Relaxed structures from a DFT study of Pb on Si's site at the 90° Shockley partial in Si (Fd-3m)

They can include metastable forms and reference structures, such as a clean host or a free molecule. Learned potentials proposed many of the starting structures, and made any amorphous part.

The defect in the dipole's cell (PbSi575), relaxed in r2SCAN:
576
Lattice="18.8602 -18.9094 0.0129 21.0645 18.9094 -0.0214 0 0 15.3992" pbc="T T T"
Si 19.641 -16.153 0.018
Si 15.067 -12.999 0.014
Si 17.29 -12.206 0.013
Si 23.93 -12.166 0.009
Si 10.528 -9.867 0.009
Si 17.261 -9.842 0.014
Si 19.524 -6.688 0.013
Si 26.132 -6.698 -0.001
Si 8.257 -5.886 0.01
Si 15.068 -5.894 0.005
Si 21.75 -5.897 0.005
Si 28.343 -5.931 0.022
Si 28.387 -3.586 0.03
Si 15.166 -3.525 0.002
Si 21.854 -3.537 0.008
Si 3.679 -2.76 0.02
Si 24.089 -2.751 0
Si 17.734 -0.385 0.004
Si 1.081 0.393 0.03
Si 34.014 2.704 0.014
Si 7.342 2.787 0.001
Si 20.259 2.754 0.005
Si 13.745 2.896 0.017
Si 29.33 3.43 0.045
Si 22.51 3.547 0.005
Si 36.223 3.546 0.005
Si 15.953 3.61 0.007
Si 29.357 5.827 0.02
Si 16.016 5.944 0.01
Si 22.616 5.904 0.004
Si 31.602 6.641 -0.003
Si 18.226 6.713 0.004
Si 24.86 6.678 0.007
Si 24.889 9.045 0.003
Si 11.648 9.063 -0.009
Si 18.249 9.059 0.006
Si 13.852 9.828 0.026
Si 27.124 9.827 0.014
Si 20.456 9.85 -0.001
Si 20.421 12.205 -0.003
Si 27.101 12.202 0.002
Si 16.021 12.941 -0.011
Si 22.63 12.994 -0.005
Si 22.536 15.353 -0.007
Si 18.104 16.133 -0.011
Si 3.349 -0.401 0.081
Si 7.631 0.424 0.072
Si 13.827 12.16 0.059
Si 30.599 -2.855 0.157
Si 13.349 0.614 0.263
Si 31.136 -0.611 0.66
Si 11.136 0.616 1.255
Si 33.338 -0.611 1.659
Si 20.704 -9.918 1.758
Si 11.719 -3.425 1.806
Si 10.58 2.867 1.76
Si 16.321 -16.15 1.943
Si 18.523 -15.346 1.944
Si 18.42 -12.988 1.936
Si 25.028 -12.963 1.921
Si 13.888 -12.26 1.936
Si 20.648 -12.246 1.908
Si 13.852 -9.864 1.909
Si 27.192 -9.821 1.907
Si 16.079 -9.065 1.914
Si 29.409 -9.096 1.927
Si 9.424 -9.043 1.942
Si 22.856 -9.044 1.906
Si 29.401 -6.776 1.933
Si 16.162 -6.684 1.944
Si 22.833 -6.689 1.929
Si 9.432 -6.639 1.93
Si 18.398 -5.856 1.912
Si 25.051 -5.909 1.925
Si 11.684 -5.824 1.869
Si 25.143 -3.555 1.927
Si 4.833 -3.537 1.949
Si 18.506 -3.504 1.92
Si 33.748 -2.899 1.927
Si 14.056 -2.698 1.908
Si 20.771 -2.741 1.928
Si 21.047 -0.391 1.911
Si 27.613 -0.428 1.884
Si 23.32 0.395 1.863
Si 37.708 0.4 1.914
Si 23.62 2.744 1.918
Si 4.078 2.754 1.933
Si 16.967 2.762 1.937
Si 32.727 3.381 1.929
Si 19.194 3.55 1.933
Si 25.914 3.491 1.915
Si 6.229 3.604 1.904
Si 12.713 3.731 1.921
Si 32.713 5.797 1.919
Si 19.297 5.904 1.929
Si 25.986 5.868 1.921
Si 12.736 6.038 1.931
Si 14.95 6.742 1.935
Si 21.521 6.699 1.928
Si 8.345 6.766 1.862
Si 28.261 9.027 1.938
Si 14.956 9.069 1.946
Si 21.554 9.059 1.927
Si 17.154 9.849 1.93
Si 23.779 9.846 1.926
Si 17.117 12.192 1.928
Si 23.754 12.21 1.924
Si 19.309 12.989 1.923
Si 25.978 13.007 1.927
Si 19.21 15.339 1.915
Si 21.396 16.142 1.916
Si 21.08 18.5 1.927
Si 31.593 -6.011 2.021
Si 27.359 -2.786 1.956
Si 7.057 -2.709 1.956
Si 14.53 -0.37 2.009
Si 4.481 0.409 2.001
Si 16.747 0.409 1.96
Si 30.38 2.644 2.03
Si 28.248 6.628 1.96
Si 31.574 -3.687 2.09
Si 6.794 -0.343 2.107
Si 29.809 0.337 2.322
Si 11.235 -0.342 3.462
Si 34.243 0.325 3.678
Si 9.47 3.682 3.695
Si 26.091 -9.071 3.839
Si 12.766 -9.032 3.847
Si 12.787 -6.632 3.825
Si 24.095 -2.734 3.849
Si 10.659 -2.649 3.754
Si 24.305 -0.386 3.824
Si 36.561 -0.419 3.784
Si 1.103 0.404 3.846
Si 26.52 0.379 3.776
Si 33.97 2.686 3.829
Si 13.686 2.784 3.827
Si 22.524 3.542 3.845
Si 36.19 3.506 3.837
Si 22.628 5.906 3.847
Si 9.452 6.007 3.764
Si 24.874 6.683 3.844
Si 24.908 9.059 3.845
Si 20.412 12.195 3.848
Si 27.145 12.25 3.847
Si 22.619 12.984 3.846
Si 22.518 15.34 3.841
Si 18.107 16.145 3.838
Si 19.647 -16.146 3.869
Si 21.835 -15.346 3.87
Si 15.037 -13.047 3.859
Si 21.741 -12.995 3.862
Si 17.251 -12.257 3.861
Si 23.933 -12.199 3.857
Si 10.539 -9.872 3.863
Si 17.051 -9.923 3.86
Si 23.893 -9.857 3.856
Pb 19.485 -9.059 3.859
Si 26.092 -6.743 3.85
Si 19.527 -6.476 3.856
Si 28.308 -6.041 3.854
Si 15.048 -5.866 3.864
Si 21.78 -5.852 3.856
Si 8.321 -5.806 3.864
Si 28.331 -3.733 3.864
Si 34.816 -3.611 3.88
Si 15.126 -3.488 3.87
Si 21.874 -3.509 3.852
Si 8.31 -3.391 3.854
Si 3.654 -2.769 3.864
Si 17.419 -2.733 3.867
Si 3.335 -0.409 3.87
Si 17.722 -0.385 3.922
Si 13.431 0.427 3.901
Si 19.996 0.401 3.872
Si 26.988 2.704 3.877
Si 20.272 2.752 3.855
Si 7.297 2.89 3.857
Si 15.902 3.558 3.857
Si 29.354 5.821 3.916
Si 15.993 5.909 3.859
Si 31.605 6.633 3.855
Si 18.208 6.691 3.853
Si 11.644 6.773 3.852
Si 18.238 9.04 3.85
Si 11.643 9.093 3.859
Si 13.859 9.818 3.878
Si 20.445 9.839 3.852
Si 27.146 9.858 3.855
Si 13.841 12.14 3.91
Si 16.019 12.956 3.862
Si 30.465 -2.871 4.025
Si 29.323 3.423 3.979
Si 7.705 0.6 4.123
Si 29.908 -0.621 4.531
Si 9.909 0.606 5.124
Si 27.694 -0.614 5.522
Si 10.447 2.85 5.628
Si 11.709 -3.435 5.739
Si 33.411 -0.436 5.716
Si 37.695 0.392 5.704
Si 8.36 6.747 5.715
Si 21.101 18.508 5.742
Si 16.296 -16.16 5.787
Si 18.505 -15.359 5.792
Si 18.409 -12.998 5.793
Si 25.027 -12.948 5.798
Si 20.64 -12.258 5.818
Si 13.932 -12.211 5.786
Si 13.874 -9.832 5.791
Si 27.2 -9.83 5.76
Si 22.844 -9.063 5.809
Si 29.404 -9.065 5.793
Si 9.422 -9.049 5.79
Si 16.097 -9.05 5.808
Si 16.176 -6.679 5.775
Si 22.815 -6.712 5.785
Si 29.397 -6.743 5.802
Si 9.431 -6.648 5.786
Si 31.601 -6.002 5.843
Si 18.41 -5.855 5.806
Si 25.028 -5.943 5.776
Si 11.678 -5.832 5.764
Si 4.818 -3.554 5.78
Si 25.091 -3.606 5.778
Si 18.52 -3.508 5.8
Si 27.301 -2.897 5.769
Si 33.703 -2.797 5.785
Si 7.027 -2.712 5.771
Si 14.016 -2.693 5.819
Si 20.783 -2.741 5.782
Si 21.065 -0.393 5.793
Si 4.32 0.402 5.821
Si 16.588 0.415 5.846
Si 23.304 0.409 5.773
Si 4.082 2.766 5.784
Si 16.954 2.755 5.784
Si 23.6 2.757 5.781
Si 19.19 3.543 5.777
Si 25.874 3.528 5.781
Si 32.853 3.502 5.787
Si 6.238 3.626 5.801
Si 12.659 3.585 5.754
Si 12.705 5.93 5.762
Si 19.295 5.901 5.777
Si 25.97 5.894 5.78
Si 32.777 5.876 5.777
Si 14.916 6.698 5.784
Si 21.523 6.69 5.773
Si 28.226 6.663 5.81
Si 14.939 9.037 5.799
Si 21.554 9.05 5.773
Si 28.253 9.048 5.787
Si 17.145 9.818 5.776
Si 23.779 9.833 5.772
Si 17.12 12.159 5.772
Si 23.749 12.198 5.768
Si 19.305 12.988 5.771
Si 25.971 12.992 5.77
Si 19.215 15.345 5.766
Si 21.403 16.145 5.766
Si 31.578 -3.68 5.898
Si 6.528 -0.378 5.883
Si 14.266 -0.331 5.947
Si 30.63 2.676 5.89
Si 20.692 -9.93 5.963
Si 31.227 0.368 6.177
Si 9.815 -0.375 7.309
Si 26.776 0.331 7.539
Si 10.407 -2.683 7.596
Si 24.453 -0.408 7.64
Si 34.516 0.37 7.601
Si 9.466 3.674 7.587
Si 9.445 5.997 7.641
Si 19.641 -16.154 7.719
Si 21.839 -15.376 7.732
Si 15.067 -12.999 7.715
Si 21.754 -13.028 7.734
Si 17.29 -12.207 7.72
Si 23.929 -12.166 7.715
Si 10.528 -9.867 7.725
Si 17.261 -9.842 7.712
Si 23.94 -9.821 7.728
Si 12.755 -9.053 7.712
Si 26.137 -9.038 7.699
Si 12.809 -6.667 7.677
Si 19.524 -6.688 7.71
Si 26.132 -6.698 7.701
Si 8.257 -5.886 7.71
Si 15.068 -5.895 7.705
Si 21.751 -5.897 7.712
Si 28.343 -5.931 7.723
Si 28.387 -3.586 7.731
Si 34.808 -3.634 7.685
Si 8.185 -3.513 7.698
Si 15.165 -3.526 7.706
Si 21.854 -3.537 7.709
Si 3.679 -2.76 7.719
Si 24.09 -2.751 7.701
Si 17.432 -2.727 7.719
Si 17.734 -0.385 7.721
Si 36.725 -0.412 7.663
Si 1.081 0.393 7.729
Si 19.977 0.406 7.697
Si 27.022 2.692 7.667
Si 34.014 2.704 7.714
Si 7.342 2.787 7.701
Si 20.259 2.754 7.707
Si 13.745 2.896 7.716
Si 29.329 3.43 7.747
Si 22.51 3.547 7.706
Si 36.223 3.546 7.705
Si 15.953 3.61 7.707
Si 29.357 5.827 7.723
Si 16.016 5.944 7.709
Si 22.616 5.904 7.704
Si 31.602 6.641 7.701
Si 11.648 6.741 7.682
Si 18.226 6.713 7.702
Si 24.86 6.678 7.707
Si 24.889 9.045 7.703
Si 11.648 9.063 7.69
Si 18.249 9.059 7.704
Si 13.852 9.828 7.724
Si 27.124 9.827 7.714
Si 20.456 9.85 7.698
Si 20.421 12.205 7.696
Si 27.101 12.202 7.701
Si 16.021 12.941 7.689
Si 22.63 12.994 7.694
Si 22.536 15.353 7.692
Si 18.104 16.133 7.689
Si 19.49 -9.054 7.757
Si 3.349 -0.401 7.781
Si 7.631 0.424 7.771
Si 13.827 12.16 7.757
Si 30.599 -2.854 7.858
Si 13.35 0.614 7.963
Si 31.136 -0.611 8.362
Si 11.136 0.616 8.953
Si 33.34 -0.606 9.362
Si 11.717 -3.424 9.507
Si 10.581 2.867 9.458
Si 16.324 -16.147 9.642
Si 18.526 -15.348 9.645
Si 18.425 -12.991 9.64
Si 25.031 -12.964 9.625
Si 13.893 -12.256 9.639
Si 20.633 -12.203 9.639
Si 13.887 -9.863 9.63
Si 27.209 -9.822 9.616
Si 16.13 -9.063 9.638
Si 29.421 -9.095 9.631
Si 9.417 -9.043 9.648
Si 22.813 -9.043 9.636
Si 29.404 -6.776 9.633
Si 16.167 -6.686 9.64
Si 22.838 -6.692 9.634
Si 9.432 -6.639 9.631
Si 18.414 -5.904 9.635
Si 25.053 -5.909 9.626
Si 11.684 -5.823 9.57
Si 25.142 -3.557 9.628
Si 4.833 -3.538 9.648
Si 18.517 -3.537 9.64
Si 33.749 -2.895 9.628
Si 14.055 -2.699 9.61
Si 20.769 -2.748 9.631
Si 21.046 -0.396 9.614
Si 27.612 -0.428 9.584
Si 23.318 0.391 9.564
Si 37.709 0.402 9.614
Si 4.084 2.742 9.642
Si 23.619 2.74 9.619
Si 16.965 2.767 9.64
Si 32.731 3.384 9.631
Si 25.913 3.489 9.616
Si 6.231 3.602 9.606
Si 19.193 3.552 9.634
Si 12.714 3.731 9.62
Si 32.717 5.799 9.621
Si 19.296 5.906 9.629
Si 25.985 5.866 9.621
Si 12.738 6.038 9.63
Si 14.951 6.744 9.633
Si 21.52 6.699 9.628
Si 8.349 6.765 9.564
Si 28.256 9.027 9.641
Si 14.958 9.07 9.643
Si 21.553 9.059 9.626
Si 23.777 9.846 9.625
Si 17.156 9.85 9.628
Si 17.118 12.192 9.627
Si 23.753 12.21 9.623
Si 19.309 12.989 9.622
Si 25.977 13.006 9.626
Si 19.211 15.339 9.614
Si 21.396 16.141 9.615
Si 21.081 18.5 9.626
Si 20.602 -9.844 9.657
Si 31.596 -6.009 9.721
Si 27.358 -2.786 9.657
Si 7.058 -2.712 9.656
Si 14.529 -0.37 9.71
Si 4.484 0.4 9.704
Si 16.744 0.416 9.667
Si 30.382 2.645 9.732
Si 28.246 6.627 9.661
Si 31.576 -3.686 9.79
Si 6.797 -0.347 9.807
Si 29.808 0.338 10.023
Si 11.233 -0.342 11.161
Si 34.252 0.336 11.378
Si 9.473 3.68 11.395
Si 26.099 -9.07 11.539
Si 12.772 -9.033 11.547
Si 26.097 -6.743 11.55
Si 12.791 -6.632 11.525
Si 24.076 -2.758 11.548
Si 10.656 -2.648 11.453
Si 24.294 -0.404 11.524
Si 36.565 -0.417 11.484
Si 1.104 0.4 11.546
Si 26.512 0.369 11.475
Si 33.985 2.703 11.528
Si 13.685 2.786 11.527
Si 22.523 3.541 11.544
Si 36.209 3.531 11.536
Si 22.626 5.905 11.547
Si 9.457 6.005 11.464
Si 24.872 6.683 11.543
Si 24.902 9.059 11.545
Si 20.412 12.194 11.548
Si 27.143 12.25 11.546
Si 22.618 12.983 11.546
Si 22.517 15.338 11.54
Si 18.109 16.146 11.538
Si 19.65 -16.15 11.569
Si 21.837 -15.35 11.57
Si 15.063 -13.012 11.558
Si 21.738 -12.999 11.562
Si 17.288 -12.215 11.561
Si 23.93 -12.197 11.557
Si 10.542 -9.873 11.563
Si 23.899 -9.852 11.555
Si 17.261 -9.849 11.559
Si 19.488 -9.059 11.558
Si 19.521 -6.698 11.556
Si 28.311 -6.04 11.554
Si 15.054 -5.87 11.564
Si 21.746 -5.904 11.556
Si 8.319 -5.806 11.564
Si 28.332 -3.733 11.563
Si 34.818 -3.61 11.579
Si 15.127 -3.492 11.569
Si 21.849 -3.548 11.552
Si 8.309 -3.392 11.554
Si 3.654 -2.775 11.564
Si 17.421 -2.738 11.566
Si 3.334 -0.417 11.57
Si 17.722 -0.387 11.622
Si 13.429 0.428 11.6
Si 19.995 0.4 11.572
Si 26.984 2.697 11.576
Si 20.271 2.751 11.554
Si 7.301 2.888 11.556
Si 15.899 3.566 11.557
Si 29.352 5.819 11.615
Si 15.992 5.915 11.559
Si 31.604 6.632 11.554
Si 18.208 6.692 11.552
Si 11.648 6.773 11.552
Si 18.237 9.041 11.55
Si 11.656 9.093 11.559
Si 13.868 9.819 11.578
Si 20.445 9.839 11.551
Si 27.139 9.858 11.554
Si 13.844 12.141 11.61
Si 16.021 12.958 11.562
Si 30.465 -2.87 11.725
Si 29.321 3.42 11.679
Si 7.707 0.597 11.823
Si 29.907 -0.619 12.231
Si 9.909 0.606 12.825
Si 27.693 -0.615 13.222
Si 10.448 2.85 13.329
Si 27.216 -9.831 13.45
Si 11.707 -3.434 13.437
Si 33.413 -0.431 13.413
Si 37.696 0.394 13.404
Si 8.363 6.745 13.412
Si 21.102 18.507 13.442
Si 16.299 -16.156 13.486
Si 18.508 -15.36 13.491
Si 18.414 -13.001 13.488
Si 25.03 -12.95 13.493
Si 13.937 -12.208 13.483
Si 20.625 -12.214 13.486
Si 20.591 -9.855 13.462
Si 13.909 -9.832 13.47
Si 22.802 -9.061 13.478
Si 29.416 -9.064 13.489
Si 9.415 -9.049 13.484
Si 16.147 -9.049 13.483
Si 16.181 -6.681 13.479
Si 22.82 -6.714 13.48
Si 29.401 -6.743 13.501
Si 9.43 -6.648 13.485
Si 31.604 -6 13.543
Si 18.425 -5.902 13.482
Si 25.03 -5.944 13.474
Si 11.678 -5.831 13.462
Si 4.818 -3.555 13.481
Si 25.09 -3.608 13.477
Si 18.531 -3.541 13.479
Si 27.299 -2.897 13.468
Si 33.705 -2.793 13.483
Si 7.028 -2.715 13.47
Si 14.015 -2.693 13.516
Si 20.782 -2.747 13.478
Si 21.064 -0.398 13.489
Si 4.323 0.393 13.518
Si 16.584 0.422 13.539
Si 23.303 0.404 13.471
Si 4.088 2.753 13.474
Si 16.952 2.761 13.481
Si 23.599 2.754 13.48
Si 19.189 3.544 13.475
Si 25.872 3.526 13.48
Si 32.857 3.506 13.486
Si 6.24 3.624 13.498
Si 12.66 3.585 13.455
Si 12.706 5.93 13.463
Si 19.295 5.902 13.476
Si 25.969 5.892 13.479
Si 32.78 5.879 13.474
Si 14.917 6.7 13.486
Si 21.522 6.69 13.473
Si 28.224 6.663 13.508
Si 14.941 9.039 13.502
Si 21.553 9.05 13.474
Si 28.247 9.048 13.484
Si 17.147 9.818 13.477
Si 23.777 9.833 13.473
Si 17.121 12.159 13.472
Si 23.748 12.198 13.468
Si 19.305 12.988 13.471
Si 25.97 12.991 13.47
Si 19.215 15.345 13.465
Si 21.403 16.145 13.466
Si 31.58 -3.678 13.597
Si 6.531 -0.381 13.582
Si 14.265 -0.331 13.645
Si 30.633 2.678 13.588
Si 31.229 0.37 13.875
Si 9.815 -0.375 15.01
Si 26.776 0.331 15.237
Si 10.407 -2.683 15.296
Si 24.453 -0.408 15.339
Si 34.516 0.37 15.301
Si 9.466 3.674 15.287
Si 9.445 5.997 15.341
Si 21.839 -15.375 15.405
Si 21.754 -13.028 15.392
Si 23.94 -9.821 15.387
Si 12.756 -9.053 15.383
Si 19.49 -9.053 15.366
Si 26.137 -9.039 15.371
Si 12.809 -6.667 15.373
Si 34.808 -3.634 15.383
Si 8.185 -3.513 15.398
Si 17.432 -2.727 15.389
Si 36.725 -0.412 15.362
Si 19.978 0.406 15.392
Si 27.023 2.692 15.366
Si 11.648 6.74 15.382
